Relaxed point defects in CuGe64 (R-3m)

Each is one defect in a periodic cell, named by the atoms that it adds and removes. Nearby atoms may have rearranged, and its site needn't be the most stable one. Unless it was free, the lattice is the bulk crystal's, which may come from another functional.

One interstitial Ar atom (ArCuGe64), relaxed in r2SCAN with the lattice free:
66
Lattice="-8.1145 4.6849 6.6321 -8.1097 -4.6848 -6.6263 -0.0023 -9.3656 6.6263" pbc="T T T"
Ge -10.179 -3.486 -3.709
Ge -8.281 -7.102 -3.64
Ge -6.098 -3.321 -3.64
Ge -8.185 -4.637 -2.852
Ge -14.098 -1.223 -0.659
Ge -8.135 -11.578 -0.449
Ge -10.177 -8.178 -0.391
Ge -6.096 -8.194 -0.386
Ge -12.167 -4.7 -0.432
Ge -8.142 -4.662 -0.392
Ge -4.06 -4.668 -0.386
Ge -10.121 -1.157 -0.432
Ge -2.149 -1.21 -0.449
Ge -6.114 -1.141 -0.391
Ge -10.153 -5.846 0.42
Ge -6.103 -5.839 0.404
Ge -12.066 -2.396 0.415
Ge -8.122 -2.328 0.42
Ge -8.143 -9.287 0.463
Ge -4.137 -2.348 0.463
Ar -14.21 -1.158 2.036
Ge -12.159 -9.344 2.857
Ge -8.144 -9.324 2.931
Ge -4.064 -9.332 2.885
Ge -14.211 -5.859 2.895
Ge -10.141 -5.86 2.894
Ge -2.058 -5.858 2.885
Ge -6.107 -5.837 2.888
Ge -8.104 -2.332 2.894
Ge -4.105 -2.329 2.931
Ge -10.14 1.192 2.895
Ge -6.095 1.158 2.857
Ge -12.032 -2.416 3.004
Ge -10.161 -10.515 3.723
Ge -12.177 -7.015 3.691
Ge -8.127 -7 3.739
Ge -4.077 -7.009 3.698
Ge -6.11 -3.505 3.739
Ge -8.122 0.009 3.691
Ge -4.083 0.013 3.723
Ge -6.097 -10.4 3.778
Ge -14.216 -3.567 3.789
Ge -10.046 -3.562 3.783
Ge -2.15 -3.563 3.778
Ge -12.127 0.051 3.789
Ge -12.141 -6.969 6.158
Ge -8.134 -7.007 6.22
Ge -4.089 -7.002 6.173
Ge -10.142 -3.507 6.244
Ge -6.107 -3.497 6.22
Ge -8.143 -0.045 6.158
Ge -10.16 -8.186 7.038
Ge -6.102 -8.18 7.026
Ge -14.171 -8.035 7.027
Ge -12.176 -4.661 7.045
Ge -4.075 -4.669 7.026
Ge -10.16 -1.169 7.045
Ge -6.099 -1.152 7.038
Ge -8.236 2.246 7.027
Ge -2.078 -8.163 7.055
Ge -8.129 -4.669 7.054
Ge -8.147 -4.659 9.524
Ge -6.088 -5.848 10.179
Ge -10.171 -5.84 10.334
Ge -8.136 -2.316 10.334
Cu -8.062 -4.708 13.004
